Relaxed crystal structures

Bi (Im-3m), relaxed in r2SCAN+rVV10:
{"group": "Im-3m", "cell": {"a": 3.939}, "sites": [["Bi", "2a", 0, 0, 0]]}

K2CuBi (Cmcm), relaxed in r2SCAN+rVV10:
{"group": "Cmcm", "cell": {"a": 10.621, "b": 7.922, "c": 6.301}, "sites": [["K", "8g", 0.1685, 0.662, 0.25], ["Cu", "4a", 0, 0, 0], ["Bi", "4c", 0, 0.2563, 0.25]]}

Cs2CaMgBi2 (Ibam), relaxed in r2SCAN+rVV10:
{"group": "Ibam", "cell": {"a": 7.431, "b": 17.741, "c": 7.457}, "sites": [["Mg", "4a", 0, 0, 0.25], ["Ca", "4b", 0.5, 0, 0.25], ["Bi", "8j", 0.2325, 0.0932, 0], ["Cs", "8j", 0.7556, 0.1799, 0]]}
